Relaxed structures from a DFT study of interstitial H in amorphous In-Zn oxide (In:Zn = 5:1)

They can include metastable forms and reference structures, such as a clean host or a free molecule. Learned potentials proposed many of the starting structures, and made any amorphous part.

A periodic cell (HIn60O102Zn12, charge -1), relaxed in r2SCAN:
175
Lattice="13.3101 0 0 0 13.3101 0 0 0 13.3101" pbc="T T T"
O 4.177 7.162 0.019
O 12.411 5.54 0.122
O 11.068 9.288 0.117
O 12.108 12.633 0.122
In 2.614 8.708 0.25
In 12.78 10.49 0.374
O 6.696 0.351 0.492
In 5.641 2.245 0.486
In 9.852 2.554 0.549
O 2.9 12.585 0.454
In 7.879 5.189 0.641
In 5.892 8.286 0.728
O 3.535 2.177 0.769
Zn 11.102 6.905 0.789
O 0.314 1.878 0.937
O 8.093 8.839 0.863
O 9.7 11.962 0.909
In 13.267 3.926 1.065
In 3.419 5.509 1.209
O 7.804 3.134 1.352
O 1.2 9.982 1.386
In 2.069 0.923 1.472
O 4.103 9.515 1.529
O 9.461 6.089 1.813
In 9.605 10.085 1.759
In 8.105 13.059 1.848
O 11.248 3.454 1.984
O 6.641 6.199 2.008
In 3.043 11.261 2.034
O 9.91 1.051 2.133
In 11.403 12.829 2.072
O 2.528 7.293 2.193
O 11.884 10.802 2.375
O 5.477 1.946 2.676
O 1.018 4.658 2.717
O 12.014 6.762 2.692
O 7.872 11.186 2.699
O 1.322 12.461 2.709
In 8.111 7.594 2.773
O 6.134 8.639 2.947
O 4.163 4.873 3.021
In 0.779 6.726 3.175
In 10.703 5.06 3.263
O 9.763 8.738 3.279
In 7.522 2.77 3.363
In 0.397 10.434 3.447
O 4.55 11.894 3.438
O 2.096 1.866 3.466
In 3.954 8.46 3.482
O 7.6 0.715 3.731
In 3.942 2.962 3.672
O 12.184 0.441 3.779
In 10.928 2.14 3.805
O 2.459 10.015 3.844
In 5.968 5.65 3.888
In 6.391 10.543 3.957
In 5.481 0.308 4.056
O 9.312 3.533 4.198
In 11.324 7.99 4.415
O 0.035 8.539 4.364
In 0.862 0.147 4.472
In 0.887 3.492 4.451
O 12.155 3.804 4.579
O 6.269 3.77 4.677
O 7.623 6.795 4.705
O 4.707 6.951 4.937
O 1.683 6.367 5.04
O 9.75 11.77 5.016
O 10.701 6.045 5.141
O 4.807 9.66 5.221
O 13.161 11.559 5.246
O 4.628 1.685 5.422
In 3.378 11.164 5.397
O 6.418 12.289 5.398
O 10.175 1.152 5.542
O 2.759 3.68 5.469
In 8.35 13.289 5.625
O 2.494 12.99 5.651
Zn 6.232 8.023 5.778
O 7.291 9.714 5.84
In 11.428 12.68 5.804
O 0.572 1.833 5.879
In 3.453 5.587 6.063
O 10.123 8.484 6.077
Zn 9.296 2.989 6.204
In 1.441 8.048 6.212
Zn 11.847 4.857 6.314
In 2.678 1.651 6.358
In 8.978 6.582 6.357
In 9.227 10.337 6.409
In 5.943 2.877 6.639
O 7.75 1.785 6.675
O 1.956 10.063 6.669
Zn 13.249 10.433 6.967
O 5.079 4.688 7.187
O 8.25 4.678 7.171
O 12.957 8.3 7.242
In 6.257 11.041 7.163
O 10.915 3.366 7.262
Zn 12.407 1.953 7.385
O 2.95 7.08 7.375
O 7.177 7.309 7.435
O 11.324 10.754 7.49
O 4.344 11.818 7.502
O 8.193 12.01 7.461
O 13.221 5.123 7.643
O 12.001 0.083 7.662
O 10.507 6.521 8.061
In 10.962 8.651 8.072
O 3.164 1.429 8.275
In 6.524 5.545 8.503
O 9.053 9.504 8.459
In 2.556 10.938 8.497
Zn 7.767 1.324 8.62
O 5.827 1.753 8.615
In 9.736 4.617 8.713
In 13.081 6.801 8.824
In 4.588 0.046 8.989
O 0.173 2.201 9.021
O 0.468 10.849 8.975
Zn 12.976 3.974 9.24
In 7.331 8.43 9.235
O 6.571 10.387 9.22
In 11.994 12.015 9.244
In 3.526 7.489 9.315
O 3.838 9.548 9.299
O 8.681 2.81 9.606
In 8.556 11.344 9.565
O 1.434 7.754 9.651
O 5.653 7.187 9.765
O 8.489 0.123 9.911
In 1.844 1.41 9.867
O 2.743 12.538 9.876
O 11.12 3.807 10.045
O 8.268 5.611 9.973
O 12.039 8.445 9.955
Zn 4.947 2.732 10.167
O 5.82 4.449 10.18
In 10.277 1.893 10.644
O 13.123 5.464 10.552
O 10.596 10.972 10.559
In 0.694 9.326 10.702
O 5.471 12.521 10.694
O 11.557 0.235 10.762
O 3.174 2.694 10.787
O 3.254 6.054 10.817
In 4.902 10.469 10.862
O 8.545 8.69 10.991
In 7.615 3.75 11.139
In 10.617 8.866 11.413
Zn 8.493 6.781 11.532
In 7.152 0.133 11.722
O 1.299 0.64 11.709
O 6.25 2.06 11.664
In 5.145 5.912 11.707
In 1.378 6.132 11.732
In 11.297 4.921 11.812
O 0.211 10.985 11.801
O 8.239 11.558 11.779
O 2.955 10.123 11.863
In 2.118 12.041 11.914
O 10.365 6.851 12.145
In 10.219 12.389 12.178
O 5.909 9.537 12.35
O 9.278 1.049 12.386
O 11.549 2.683 12.44
In 12.802 1.05 12.461
O 9.322 4.21 12.539
O 0.963 8.028 12.468
Zn 7.782 9.82 12.467
Zn 3.071 3.29 12.557
O 6.923 6.676 12.649
H 6.807 4.244 12.687
O 4.696 4.364 13.196
O 1.819 4.708 13.256

A periodic cell (HIn60O102Zn12, charge -1), relaxed in HSE06:
175
Lattice="13.3101 0 0 0 13.3101 0 0 0 13.3101" pbc="T T T"
O 4.19 7.194 0.035
O 12.423 5.47 0.114
O 12.089 12.671 0.129
In 2.613 8.737 0.24
In 12.78 10.56 0.372
O 6.705 0.335 0.489
In 5.653 2.206 0.488
O 2.87 12.585 0.452
In 9.855 2.542 0.558
O 3.568 2.142 0.724
In 7.85 5.158 0.659
In 5.885 8.319 0.727
Zn 11.067 6.706 0.846
O 0.371 1.902 0.877
O 8.073 8.836 0.854
O 9.681 11.999 0.939
In 13.289 3.913 1.102
In 3.457 5.541 1.209
O 7.799 3.111 1.365
O 1.182 9.991 1.372
In 2.091 0.933 1.47
O 4.08 9.532 1.535
In 9.568 10.099 1.712
O 9.438 6.018 1.857
In 8.089 13.059 1.863
O 11.261 3.434 2.002
O 6.653 6.182 2.03
In 3.033 11.275 2.037
In 11.376 12.83 2.078
O 9.9 1.06 2.151
O 2.526 7.289 2.209
O 11.9 10.825 2.369
O 5.464 1.935 2.688
O 12.014 6.702 2.702
O 7.848 11.184 2.697
O 1.338 12.482 2.704
O 0.983 4.659 2.762
In 8.103 7.587 2.76
O 6.124 8.638 2.927
O 4.177 4.863 3.008
In 0.784 6.726 3.2
O 9.782 8.712 3.185
In 10.703 5.009 3.308
O 2.111 1.886 3.445
In 7.523 2.755 3.368
In 0.387 10.421 3.438
O 4.558 11.902 3.424
In 3.94 8.465 3.471
O 7.587 0.711 3.74
In 3.947 2.971 3.677
O 12.188 0.435 3.767
In 10.926 2.114 3.82
O 2.44 10.027 3.836
In 5.969 5.649 3.895
In 6.371 10.547 3.949
In 5.468 0.308 4.07
O 9.314 3.497 4.21
O 13.308 8.529 4.336
In 11.298 7.975 4.376
In 0.863 0.126 4.468
In 0.885 3.459 4.457
O 12.155 3.77 4.612
O 6.29 3.775 4.669
O 7.624 6.808 4.7
O 4.708 6.941 4.931
O 1.717 6.418 5.05
O 9.739 11.761 5.036
O 10.686 6.042 5.14
O 4.785 9.654 5.172
O 13.168 11.563 5.237
O 4.635 1.705 5.421
In 3.368 11.151 5.388
O 6.412 12.293 5.398
O 10.176 1.122 5.547
O 2.752 3.689 5.471
O 2.531 12.994 5.598
In 8.345 13.281 5.627
Zn 6.234 8.022 5.768
O 7.261 9.73 5.847
In 11.423 12.649 5.806
O 0.601 1.805 5.864
O 10.114 8.488 6.038
In 3.463 5.589 6.071
Zn 9.304 2.962 6.219
In 2.693 1.638 6.345
Zn 11.826 4.865 6.335
In 1.456 8.047 6.251
In 8.963 6.577 6.358
In 9.209 10.324 6.408
In 5.957 2.886 6.632
O 7.744 1.779 6.683
O 1.97 10.058 6.681
Zn 13.255 10.435 6.975
O 5.095 4.686 7.184
O 8.233 4.677 7.196
O 12.966 8.297 7.249
In 6.268 11.066 7.172
O 10.909 3.365 7.281
Zn 12.418 1.934 7.393
O 2.959 7.059 7.399
O 7.173 7.304 7.438
O 11.329 10.741 7.473
O 4.353 11.807 7.509
O 8.197 12.004 7.452
O 12.011 0.065 7.646
O 13.19 5.176 7.665
O 10.436 6.531 8.034
In 10.961 8.634 8.034
O 3.136 1.382 8.259
O 9.062 9.498 8.443
In 6.529 5.546 8.514
In 2.564 10.924 8.512
Zn 7.744 1.343 8.642
O 5.798 1.749 8.611
In 9.724 4.618 8.719
In 13.128 6.834 8.852
In 4.579 0.036 8.992
O 0.193 2.241 9.003
O 0.471 10.866 8.976
Zn 12.966 4.004 9.239
In 7.339 8.435 9.217
O 6.592 10.386 9.214
In 11.987 12.017 9.229
In 3.542 7.507 9.324
O 3.857 9.556 9.314
O 8.696 2.8 9.642
O 1.456 7.833 9.616
In 8.561 11.349 9.555
O 5.667 7.189 9.755
O 8.432 0.106 9.912
In 1.845 1.438 9.856
O 12.028 8.444 9.941
O 2.763 12.518 9.876
O 8.282 5.59 10.001
O 11.114 3.835 10.056
Zn 4.959 2.739 10.182
O 5.832 4.459 10.191
O 10.579 11.002 10.504
O 13.153 5.491 10.566
In 10.282 1.9 10.68
In 0.68 9.338 10.71
O 5.472 12.518 10.692
O 11.542 0.238 10.754
O 3.172 2.705 10.781
O 3.26 6.103 10.836
In 4.903 10.485 10.872
O 8.559 8.657 10.966
In 7.62 3.755 11.155
In 10.613 8.879 11.388
O 1.266 0.621 11.647
Zn 8.515 6.768 11.558
In 7.159 0.12 11.72
O 6.261 2.051 11.675
In 5.155 5.924 11.712
In 11.294 4.918 11.812
In 1.397 6.12 11.765
O 0.24 10.993 11.805
O 8.255 11.547 11.781
O 2.978 10.148 11.879
In 2.13 12.054 11.901
O 10.4 6.876 12.208
In 10.221 12.36 12.187
O 5.908 9.536 12.339
O 9.285 1.034 12.394
In 12.802 1.049 12.446
O 11.533 2.661 12.433
O 0.995 8.023 12.448
Zn 7.782 9.797 12.428
Zn 3.087 3.307 12.56
O 9.331 4.214 12.568
H 6.799 4.208 12.704
O 6.93 6.653 12.662
O 4.694 4.394 13.189
O 1.844 4.731 13.293
O 10.98 9.589 13.289

A periodic cell (HIn60O102Zn12, charge -1), relaxed in r2SCAN:
175
Lattice="13.3101 0 0 0 13.3101 0 0 0 13.3101" pbc="T T T"
O 10.998 9.536 0.02
O 12.123 12.642 0.142
O 12.386 5.455 0.151
In 2.628 8.732 0.248
In 12.817 10.519 0.37
O 6.739 0.469 0.512
In 5.448 2.225 0.53
O 3.394 2.257 0.466
O 2.954 12.629 0.534
In 10.049 2.507 0.578
In 7.863 5.032 0.805
Zn 11.074 6.736 0.848
O 8.066 8.832 0.848
O 0.38 1.847 0.927
In 5.837 8.458 0.862
O 9.683 12.002 0.932
In 0.06 3.894 1.069
In 3.478 5.54 1.106
O 1.217 9.985 1.403
In 2.2 1.001 1.534
O 6.636 3.56 1.648
O 4.096 9.527 1.596
In 9.601 10.112 1.738
H 8.901 3.335 1.762
O 6.595 6.425 1.837
O 9.44 6.026 1.891
In 8.092 13.078 1.881
O 11.434 3.401 2.068
O 2.547 7.299 2.119
In 3.04 11.274 2.086
In 11.416 12.809 2.102
O 9.939 1.021 2.214
O 11.889 10.786 2.379
O 4.776 1.471 2.577
O 1.014 4.689 2.741
O 12.012 6.757 2.684
O 7.85 11.195 2.69
In 8.12 7.621 2.762
O 1.324 12.419 2.754
O 4.102 4.862 2.947
O 6.143 8.694 3.039
In 0.805 6.752 3.137
In 7.663 2.837 3.297
In 10.778 5.02 3.299
O 9.777 8.752 3.25
O 2.023 1.906 3.498
In 3.934 8.442 3.537
In 0.398 10.444 3.467
O 4.549 11.752 3.532
O 7.469 0.811 3.697
In 3.986 2.978 3.734
In 5.949 5.599 3.68
O 12.195 0.405 3.828
In 10.989 2.129 3.847
O 2.442 9.939 3.913
In 6.398 10.562 4.005
In 5.367 0.259 4.116
O 9.372 3.549 4.263
O 0.02 8.536 4.346
In 11.321 7.999 4.41
In 0.884 0.158 4.484
In 0.9 3.51 4.467
O 6.183 3.69 4.538
O 7.605 6.701 4.614
O 12.178 3.806 4.654
O 4.751 6.896 4.845
O 1.753 6.448 4.993
O 9.712 11.792 5.022
O 10.733 6.056 5.156
O 13.165 11.555 5.277
O 4.818 9.611 5.357
In 3.375 11.121 5.44
O 6.432 12.303 5.418
O 10.155 1.15 5.544
O 4.635 1.69 5.5
O 2.775 3.706 5.48
In 8.318 0.014 5.612
O 2.568 13 5.588
Zn 6.225 8 5.725
O 7.322 9.704 5.83
In 11.418 12.675 5.799
O 0.587 1.83 5.915
In 3.484 5.619 6.03
O 10.083 8.466 6.078
Zn 9.339 2.985 6.232
In 1.445 8.084 6.203
In 8.957 6.572 6.268
In 2.682 1.654 6.367
Zn 11.885 4.87 6.357
In 9.226 10.358 6.433
In 5.966 2.897 6.603
O 7.764 1.816 6.687
O 1.954 10.085 6.727
Zn 13.241 10.449 6.982
O 5.128 4.717 7.125
O 8.315 4.707 7.124
O 12.953 8.334 7.223
In 6.246 10.987 7.164
O 10.948 3.365 7.291
O 3.008 7.142 7.322
Zn 12.443 1.955 7.4
O 7.2 7.329 7.386
O 11.293 10.767 7.471
O 4.363 11.802 7.532
O 8.164 12.011 7.488
O 0.008 5.08 7.633
O 11.969 0.1 7.656
O 10.744 6.501 8.114
In 10.955 8.667 8.059
O 3.147 1.296 8.257
In 6.555 5.571 8.442
O 9.053 9.504 8.493
In 2.559 10.975 8.537
Zn 7.77 1.405 8.645
O 5.831 1.763 8.621
In 9.785 4.635 8.697
In 12.992 6.77 8.777
In 4.644 0.034 9.006
O 0.444 10.901 8.973
O 0.179 2.181 9.052
In 7.36 8.408 9.245
O 6.568 10.367 9.248
In 11.964 12.059 9.24
Zn 13.01 3.961 9.252
In 3.487 7.538 9.276
O 3.779 9.579 9.412
O 8.667 2.891 9.624
O 1.364 7.751 9.61
In 8.529 11.399 9.572
O 5.645 7.208 9.736
O 8.335 5.732 9.83
O 8.542 0.206 9.927
In 1.869 1.382 9.855
O 2.841 12.504 9.949
O 12.007 8.481 9.959
O 11.125 3.78 10.063
O 5.843 4.478 10.098
Zn 5.003 2.755 10.168
O 13.091 5.472 10.546
O 10.571 11.005 10.525
In 10.228 1.873 10.639
O 3.185 2.763 10.627
In 0.606 9.348 10.631
O 5.58 12.576 10.725
O 11.569 0.25 10.785
O 3.21 6.096 10.752
In 4.954 10.508 10.911
O 8.536 8.617 11.042
In 7.599 3.935 11.14
In 10.598 8.883 11.41
Zn 8.596 6.72 11.532
In 5.106 5.986 11.608
O 1.33 0.621 11.681
O 6.342 2.249 11.739
In 1.345 6.216 11.67
In 7.225 0.26 11.761
In 11.32 4.885 11.81
O 0.296 10.996 11.81
O 8.238 11.591 11.78
O 3.13 10.216 12.039
In 2.188 12.06 11.984
O 10.422 6.841 12.214
In 10.253 12.355 12.205
Zn 3.021 3.462 12.345
O 7.107 5.827 12.337
O 5.975 9.418 12.312
O 9.342 1.032 12.436
O 11.607 2.696 12.449
O 0.969 8.105 12.429
In 12.852 1.037 12.461
Zn 7.811 9.85 12.462
O 9.207 4.099 12.584
O 4.655 4.448 13.008
O 1.804 4.811 13.206
O 4.272 7.242 13.275

A periodic cell (HIn60O102Zn12, charge -1), relaxed in HSE06:
175
Lattice="13.3101 0 0 0 13.3101 0 0 0 13.3101" pbc="T T T"
O 12.109 12.659 0.143
O 12.374 5.42 0.153
In 2.625 8.755 0.249
O 3.451 2.182 0.403
In 12.805 10.537 0.377
O 6.744 0.426 0.5
In 5.481 2.178 0.531
O 2.887 12.622 0.546
In 10.047 2.506 0.58
In 7.87 5.022 0.802
O 0.429 1.891 0.863
Zn 11.068 6.694 0.862
In 5.822 8.51 0.87
O 8.05 8.843 0.851
O 9.676 11.997 0.937
In 0.074 3.912 1.097
In 3.499 5.578 1.108
O 1.192 9.975 1.401
In 2.208 1.022 1.511
O 6.694 3.498 1.6
O 4.07 9.542 1.612
In 9.58 10.112 1.729
H 8.946 3.364 1.776
O 9.443 6.006 1.901
O 6.618 6.392 1.861
In 8.089 13.068 1.88
O 11.451 3.381 2.08
O 2.545 7.3 2.139
In 3.014 11.281 2.099
In 11.401 12.805 2.099
O 9.935 1.014 2.206
O 11.886 10.799 2.374
O 4.795 1.492 2.592
O 12.021 6.72 2.702
In 8.114 7.613 2.747
O 7.843 11.199 2.705
O 0.997 4.698 2.778
O 1.303 12.404 2.765
O 4.129 4.848 2.921
O 6.137 8.697 3.02
In 0.81 6.761 3.17
O 9.782 8.73 3.209
In 7.664 2.83 3.293
In 10.784 4.996 3.306
O 2.03 1.91 3.467
In 3.915 8.45 3.54
In 0.382 10.437 3.468
O 4.549 11.767 3.522
O 7.469 0.81 3.689
In 3.985 2.987 3.731
In 5.949 5.609 3.693
O 12.192 0.401 3.817
In 10.985 2.114 3.843
O 2.423 9.954 3.911
In 6.378 10.564 4
In 5.363 0.263 4.113
O 9.375 3.528 4.254
O 13.295 8.536 4.336
In 11.302 7.981 4.394
In 0.883 0.141 4.479
In 0.898 3.478 4.461
O 6.201 3.702 4.524
O 7.598 6.73 4.614
O 12.183 3.782 4.664
O 4.745 6.891 4.841
O 1.788 6.507 5.007
O 9.705 11.785 5.054
O 10.718 6.049 5.152
O 4.794 9.602 5.299
O 13.159 11.561 5.28
In 3.366 11.113 5.433
O 6.43 12.317 5.412
O 10.151 1.134 5.533
O 4.636 1.707 5.49
O 2.771 3.714 5.47
In 8.316 0.014 5.607
O 2.588 13.001 5.553
Zn 6.222 8.009 5.72
O 7.289 9.731 5.848
In 11.412 12.665 5.797
O 0.615 1.808 5.896
In 3.492 5.62 6.037
O 10.071 8.461 6.069
Zn 9.347 2.978 6.231
In 8.944 6.574 6.255
In 1.456 8.077 6.265
In 2.695 1.639 6.357
Zn 11.882 4.864 6.359
In 9.21 10.348 6.441
In 5.971 2.898 6.59
O 7.758 1.82 6.686
O 1.967 10.083 6.741
Zn 13.239 10.452 6.99
O 5.154 4.714 7.118
O 8.337 4.726 7.128
O 12.956 8.341 7.236
In 6.263 11.033 7.177
O 10.951 3.362 7.3
O 3.026 7.122 7.348
Zn 12.456 1.934 7.407
O 7.202 7.328 7.393
O 11.287 10.754 7.478
O 4.369 11.792 7.538
O 8.168 12.017 7.487
O 11.972 0.081 7.645
O 0 5.113 7.638
O 10.759 6.515 8.147
In 10.95 8.666 8.05
O 3.118 1.258 8.247
In 6.562 5.577 8.452
O 9.051 9.506 8.488
O 5.807 1.752 8.614
In 2.56 10.963 8.552
Zn 7.754 1.416 8.657
In 9.794 4.639 8.697
In 12.978 6.78 8.797
In 4.627 0.026 9.01
O 0.2 2.209 9.034
O 0.444 10.91 8.984
Zn 13.008 3.983 9.243
In 7.35 8.427 9.232
O 6.575 10.377 9.244
In 11.956 12.056 9.236
In 3.488 7.55 9.293
O 3.775 9.581 9.442
O 8.685 2.88 9.637
O 1.359 7.775 9.584
In 8.529 11.403 9.573
O 5.657 7.211 9.736
O 8.339 5.7 9.829
O 8.501 0.192 9.93
In 1.87 1.411 9.853
O 11.992 8.494 9.965
O 2.854 12.483 9.954
O 11.125 3.8 10.07
O 5.855 4.485 10.103
Zn 5.008 2.764 10.172
O 10.563 11.02 10.516
O 3.183 2.775 10.628
O 13.11 5.483 10.562
In 0.585 9.337 10.632
In 10.232 1.889 10.669
O 5.571 12.577 10.721
O 11.548 0.254 10.774
O 3.226 6.134 10.773
In 4.942 10.53 10.926
O 8.539 8.602 11.025
In 7.604 3.926 11.14
In 10.588 8.884 11.41
Zn 8.605 6.703 11.517
O 1.281 0.587 11.621
In 5.12 5.992 11.618
O 6.356 2.242 11.74
In 1.365 6.202 11.682
In 7.223 0.247 11.75
In 11.323 4.887 11.809
O 0.307 10.966 11.827
O 8.246 11.586 11.776
In 2.174 12.06 11.978
O 3.148 10.247 12.072
O 10.431 6.84 12.215
In 10.242 12.359 12.202
O 7.117 5.814 12.338
O 5.964 9.453 12.325
O 9.338 1.028 12.439
O 11.581 2.672 12.436
Zn 3.047 3.467 12.366
O 1.011 8.09 12.41
Zn 7.808 9.837 12.439
In 12.844 1.037 12.454
O 9.208 4.094 12.579
O 4.645 4.483 13.015
O 1.819 4.824 13.231
O 4.291 7.273 13.296
O 10.984 9.581 13.303

A periodic cell (HIn60O102Zn12, charge -1), relaxed in r2SCAN:
175
Lattice="13.3101 0 0 0 13.3101 0 0 0 13.3101" pbc="T T T"
O 4.326 7.232 0.04
O 12.447 5.552 0.063
O 11.037 9.238 0.128
O 12.078 12.624 0.148
In 5.459 2.134 0.221
In 2.592 8.753 0.254
O 6.617 0.36 0.426
In 12.752 10.469 0.391
In 9.993 2.485 0.519
O 2.885 12.621 0.495
In 8.127 5.157 0.718
Zn 11.184 6.982 0.749
O 0.308 1.956 0.785
In 5.786 8.626 0.818
O 7.993 8.767 0.801
O 9.632 11.936 0.893
O 3.481 2.209 0.978
In 0.005 3.984 1.095
In 3.489 5.597 1.218
O 8.303 3.236 1.418
O 1.178 9.992 1.402
In 1.908 0.88 1.458
O 4.049 9.591 1.572
In 9.501 10.065 1.74
H 5.756 3.985 1.787
O 9.574 6.192 1.822
In 8.021 13.085 1.833
O 11.349 3.455 1.973
O 6.713 6.011 2.042
O 5.857 3.057 2.063
In 2.994 11.313 2.103
In 11.331 12.772 2.108
O 9.893 1.01 2.165
O 2.546 7.345 2.161
O 11.836 10.76 2.385
O 7.754 11.174 2.597
O 1.024 4.736 2.733
O 12.051 6.823 2.652
O 1.247 12.445 2.739
In 8.043 7.546 2.777
O 4.076 4.822 3.035
O 6.099 8.636 2.957
In 3.901 2.748 3.229
In 10.793 5.084 3.246
In 0.795 6.79 3.18
In 7.678 2.843 3.335
O 9.665 8.754 3.282
O 1.834 1.892 3.378
In 3.914 8.459 3.543
In 0.357 10.458 3.479
O 4.503 11.862 3.508
O 7.356 0.806 3.62
O 12.169 0.425 3.781
In 10.992 2.165 3.783
In 5.93 5.535 3.936
O 2.411 9.998 3.881
In 6.326 10.605 3.96
In 5.194 0.432 4.22
O 9.426 3.596 4.215
In 11.29 8.035 4.37
O 0.001 8.564 4.382
In 0.843 0.203 4.507
In 0.946 3.547 4.475
O 12.208 3.836 4.567
O 6.353 3.672 4.698
O 7.575 6.775 4.703
O 4.7 6.919 4.908
O 1.701 6.412 5.035
O 9.684 11.8 4.967
O 10.741 6.088 5.122
O 4.774 9.633 5.249
O 13.126 11.591 5.272
O 10.114 1.158 5.449
O 2.826 3.637 5.434
In 3.343 11.163 5.421
O 6.384 12.322 5.353
In 8.263 0.034 5.536
O 2.529 13.044 5.598
Zn 6.21 8.031 5.755
O 7.263 9.742 5.808
In 11.367 12.713 5.778
O 0.606 1.866 5.946
O 4.768 1.406 6.036
In 3.444 5.554 6.04
O 10.085 8.498 6.064
Zn 9.347 2.987 6.187
Zn 11.893 4.86 6.292
In 8.98 6.591 6.3
In 1.442 8.054 6.259
In 2.732 1.701 6.413
In 9.192 10.366 6.378
O 7.811 1.804 6.695
In 5.999 2.905 6.675
O 1.936 10.082 6.701
Zn 13.222 10.453 6.955
O 8.319 4.71 7.1
In 6.24 11.077 7.131
O 10.976 3.357 7.234
O 5.119 4.735 7.154
O 12.943 8.344 7.244
Zn 12.491 1.952 7.416
O 2.984 7.078 7.362
O 7.181 7.348 7.411
O 8.168 12.034 7.436
O 11.277 10.782 7.469
O 4.319 11.811 7.505
O 11.928 0.119 7.644
O 13.295 5.097 7.61
In 10.941 8.684 8.047
O 10.68 6.523 8.08
O 3.146 1.509 8.376
In 6.52 5.594 8.46
O 9.029 9.521 8.459
In 2.536 10.966 8.52
Zn 7.816 1.365 8.61
In 9.788 4.616 8.646
O 5.893 1.79 8.719
In 12.982 6.772 8.782
In 4.614 0.106 8.907
O 0.43 10.89 8.974
O 0.186 2.161 9.129
Zn 13.01 3.955 9.205
In 7.301 8.453 9.219
O 6.549 10.415 9.206
In 11.951 12.046 9.211
In 3.476 7.514 9.316
O 3.782 9.568 9.358
In 8.546 11.379 9.518
O 8.685 2.872 9.589
O 1.365 7.75 9.607
O 8.302 5.69 9.788
O 5.627 7.21 9.776
O 8.575 0.163 9.888
O 11.997 8.462 9.945
O 2.803 12.522 9.915
In 1.884 1.387 9.964
O 11.146 3.799 9.995
O 5.8 4.488 10.145
Zn 4.977 2.76 10.17
O 13.12 5.455 10.525
In 10.241 1.895 10.609
In 0.594 9.325 10.632
O 10.589 10.957 10.555
O 11.536 0.224 10.748
O 5.535 12.619 10.653
O 3.194 6.095 10.841
In 4.915 10.567 10.834
O 3.321 2.48 11.024
O 8.515 8.623 10.996
In 7.632 3.954 11.083
Zn 8.575 6.721 11.438
In 10.589 8.87 11.402
In 7.231 0.2 11.67
O 6.431 2.235 11.679
In 5.093 5.94 11.675
In 1.305 6.17 11.744
O 8.228 11.559 11.727
O 1.287 0.576 11.754
In 11.317 4.899 11.767
O 0.225 10.948 11.827
In 2.127 12.005 11.948
O 3.075 10.173 11.969
O 10.401 6.834 12.108
In 10.218 12.36 12.173
O 7.114 5.835 12.344
O 5.932 9.517 12.264
O 9.294 1 12.389
In 12.764 1.017 12.403
O 11.534 2.672 12.358
O 9.306 4.164 12.417
Zn 7.795 9.825 12.407
O 0.957 8.079 12.45
Zn 3.003 3.36 12.638
O 4.697 4.37 13.139
O 1.855 4.795 13.293
